Relaxed structures from a DFT study of one Ne atom on free-standing graphene with a ten-atom hole (two fused rings) whose 8 rim atoms each carry one H

They can include metastable forms, forms that only their symmetry keeps from distorting, and reference structures, such as a clean host or a free molecule. Many lattices were held, and may come from another functional. Learned potentials proposed many of the starting structures, and made any amorphous part.

A sheet (86 C, 8 H and 1 Ne atoms), relaxed in r2SCAN+rVV10:
95
Lattice="14.7362 8.508 0 -14.7362 8.508 0 0 0 14" pbc="T T F"
C -11.647 6.724 6.144
C -11.63 8.125 6.135
H -12.591 8.625 6.109
C 1.885 14.52 6.135
H 0.972 15.102 6.11
C -3.09 1.784 6.185
H -0.972 1.914 6.167
H 2.186 1.973 6.193
C -4.318 2.493 6.195
C -1.885 2.496 6.18
C 3.119 2.513 6.186
H 0.617 2.879 6.209
C -6.756 3.901 6.197
C -4.304 3.905 6.197
C -1.848 3.878 6.191
C 3.086 3.904 6.192
C 5.529 3.902 6.185
C 0.618 3.956 6.201
C -7.981 4.607 6.192
C -5.533 4.614 6.198
C -3.075 4.605 6.196
C -0.598 4.613 6.195
C 1.838 4.623 6.196
C 4.305 4.616 6.188
C 6.76 4.61 6.187
C -10.418 6.015 6.168
C -7.974 6.024 6.188
C -5.528 6.025 6.196
C -3.073 6.023 6.195
C -0.612 6.032 6.192
C 1.846 6.037 6.192
C 4.303 6.038 6.19
C 6.759 6.031 6.19
C 9.206 6.022 6.191
C -9.203 6.733 6.177
C -6.755 6.733 6.192
C -4.297 6.73 6.195
C -1.843 6.737 6.192
C 0.615 6.739 6.191
C 3.077 6.745 6.191
C 5.528 6.743 6.191
C 7.98 6.735 6.191
C 10.442 6.719 6.193
C -9.21 8.148 6.175
C -4.3 8.149 6.192
C -1.843 8.148 6.19
C -6.759 8.152 6.188
C 0.613 8.159 6.188
C 3.075 8.16 6.189
C 5.529 8.158 6.192
C 7.984 8.159 6.195
C 10.454 8.169 6.19
H 12.591 8.391 6.167
C -10.454 8.847 6.16
C -7.984 8.857 6.182
C -5.529 8.858 6.19
C -3.075 8.856 6.191
C -0.613 8.857 6.188
C 1.843 8.869 6.186
C 4.3 8.867 6.19
C 6.759 8.864 6.195
C 9.209 8.869 6.195
C 11.63 8.891 6.179
C -10.442 10.297 6.174
C -7.981 10.282 6.181
C -5.529 10.273 6.188
C -3.077 10.271 6.189
C -0.615 10.277 6.184
C 1.842 10.28 6.181
C 4.297 10.286 6.189
C 6.755 10.283 6.196
C 9.202 10.283 6.197
C -9.206 10.994 6.179
C -6.759 10.985 6.185
C -4.303 10.978 6.189
C -1.846 10.979 6.187
C 0.612 10.984 6.178
C 3.072 10.993 6.182
C 5.527 10.991 6.192
C 7.974 10.992 6.197
C -6.76 12.406 6.187
C -4.306 12.4 6.19
C -1.838 12.393 6.189
C 0.598 12.403 6.172
C 3.075 12.411 6.174
C 5.532 12.403 6.188
C -5.529 13.114 6.19
C -3.086 13.112 6.194
C -0.618 13.06 6.183
C 1.847 13.138 6.16
C 4.304 13.111 6.177
H -0.617 14.138 6.187
C -3.119 14.504 6.198
H -2.186 15.043 6.207
Ne -14.692 8.506 7.891

A sheet (86 C, 8 H and 1 Ne atoms), relaxed in r2SCAN+rVV10:
95
Lattice="14.7362 8.508 0 -14.7362 8.508 0 0 0 14" pbc="T T F"
Ne 0.004 16.98 6.134
C -3.089 1.784 7.832
H 2.186 1.973 7.778
C -4.318 2.493 7.809
C -1.885 2.497 7.84
C 3.119 2.513 7.786
H 0.617 2.879 7.79
C -6.755 3.901 7.787
C -4.304 3.905 7.8
C -1.847 3.878 7.816
C 3.086 3.904 7.788
C 5.529 3.902 7.792
C 0.618 3.956 7.795
C -7.981 4.607 7.784
C -5.532 4.614 7.79
C -3.075 4.605 7.802
C -0.598 4.613 7.805
C 1.838 4.623 7.79
C 4.306 4.617 7.791
C 6.76 4.61 7.794
C -10.418 6.015 7.795
C -7.974 6.024 7.785
C -5.527 6.025 7.787
C -3.072 6.023 7.795
C -0.612 6.032 7.799
C 1.846 6.037 7.792
C 4.303 6.038 7.79
C 6.759 6.031 7.794
C 9.206 6.022 7.801
C -11.647 6.724 7.814
C -9.202 6.733 7.79
C -6.755 6.733 7.784
C -4.297 6.73 7.789
C -1.842 6.737 7.797
C 0.615 6.739 7.795
C 3.077 6.745 7.79
C 5.529 6.743 7.791
C 7.981 6.735 7.799
C 10.442 6.719 7.807
C -11.63 8.126 7.821
C -9.209 8.148 7.792
C -4.3 8.149 7.789
C -1.843 8.148 7.793
C -6.759 8.152 7.786
C 0.613 8.159 7.793
C 3.075 8.16 7.79
C 5.529 8.158 7.79
C 7.984 8.159 7.796
C 10.454 8.17 7.818
H -12.591 8.625 7.84
C -10.454 8.847 7.802
C -7.984 8.858 7.788
C -5.529 8.858 7.787
C -3.075 8.856 7.791
C -0.613 8.858 7.793
C 1.843 8.869 7.791
C 4.3 8.867 7.788
C 6.759 8.864 7.79
C 9.21 8.869 7.804
C 11.63 8.891 7.842
C -10.442 10.297 7.795
C -7.98 10.282 7.792
C -5.528 10.273 7.79
C -3.077 10.272 7.791
C -0.615 10.277 7.793
C 1.843 10.28 7.792
C 4.297 10.286 7.787
C 6.755 10.283 7.788
C 9.203 10.283 7.801
C -9.206 10.994 7.793
C -6.759 10.985 7.791
C -4.303 10.978 7.791
C -1.846 10.979 7.792
C 0.612 10.985 7.794
C 3.073 10.993 7.789
C 5.528 10.991 7.785
C 7.974 10.992 7.79
C -6.76 12.407 7.794
C -4.305 12.4 7.794
C -1.838 12.393 7.79
C 0.598 12.403 7.796
C 3.075 12.411 7.793
C 5.533 12.403 7.785
C -5.529 13.114 7.796
C -3.086 13.112 7.792
C -0.618 13.06 7.789
C 1.848 13.138 7.804
C 4.304 13.112 7.79
H -0.616 14.138 7.783
C -3.119 14.504 7.797
C 1.885 14.52 7.822
H -2.186 15.043 7.792
H 0.972 15.102 7.842
H -0.972 1.914 7.864
H 12.591 8.391 7.866
